Monoclinic CaMgSn2P4O16 from first principles

This crystal was derived from CaSnP2O8 (C2/m; itself a constructed crystal) by replacing 50% of the Ca by Mg in an ordered pattern.

The geometry is from r2SCAN (VASP, 520 eV cutoff) under symmetry constraints. Single-point runs followed with the hybrid HSE06 (VASP). Values from PBEsol (VASP) follow a separate relaxation.

Computing times, on virtual CPUs of a shared Intel Xeon server
Method | k-points | One run
r2SCAN (VASP) | 4×3×4 | 6.9 min on 4 CPUs
PBEsol (VASP) | 4×3×4 | 4.1 min on 2 CPUs
r2SCAN+rVV10 (VASP) | 4×3×4 | 3.3 min on 16 CPUs
r2SCAN0 (VASP) | 2×2×2 | 6.4 min on 16 CPUs
HSE06 (VASP) | 2×2×2 | 6.1 min on 16 CPUs
One run is the wall time to compute the 24-atom cell from scratch, at fixed geometry with those k-points, plus any analysis of its bands, orbitals and charges, which differs between methods.

The formation energy's elemental references include orthorhombic P. Optical values are for the mean permittivity over polarisations, from direct transitions, broadened by 0.1 eV or more, and lack excitons, local fields and phonons. They have a k-mesh of their own (6×4×6), which can leave them a few per cent off. For HSE06 they come from the transitions of r2SCAN, all moved by the difference between the direct gaps, which can jump by a few tenths of an eV where that gap changes its k-point or its bands. The onset of absorption is not the band gap. In tests on known crystals, it was typically 23% too low in PBEsol and 8% too low in r2SCAN, but 9% too high with the hybrid HSE06.

data_CaMgSn2P4O16
_symmetry_space_group_name_H-M 'C2/m'
_symmetry_Int_Tables_number 12
_cell_length_a 15.75
_cell_length_b 5.291
_cell_length_c 7.997
_cell_angle_alpha 90
_cell_angle_beta 119.58
_cell_angle_gamma 90
loop_
_atom_site_label
_atom_site_fract_x
_atom_site_fract_y
_atom_site_fract_z
O1 0.2812 0 0.5284
O2 0.7716 0 0.0169
O3 0.5314 0 0.2582
O4 0.042 0 0.7969
O5 0.3603 0.2637 0.3239
O6 0.1354 0.2555 0.1667
P1 0.6282 0 0.2701
P2 0.1347 0 0.7885
Mg1 0 0 0
Ca1 0 0.5 0.5
Sn1 0.2493 0 0.2514

Property | Method and value
Band gap (eV) | r2SCAN gives 3.95, HSE06 gives 5.10, PBEsol gives 3.09
Formation energy (eV/atom) | r2SCAN gives −2.516, PBEsol gives −2.365
Volume per atom (Å³) | r2SCAN gives 12.08, PBEsol gives 12.15
Onset of strong absorption (10 per μm), in eV | r2SCAN gives 5.58, HSE06 gives 6.66, PBEsol gives 4.68

In r2SCAN the gap is indirect; the valence edge is mainly O p; the conduction edge is mainly Sn s, O s and O p.

At 0 K, the machine-learned potential MACE-MPA-0 finds no imaginary vibration in a supercell of 48 atoms. Its r2SCAN energy of mixing from CaSnP2O8 and MgSnP2O8 in the C2/m structure is +22 meV/atom.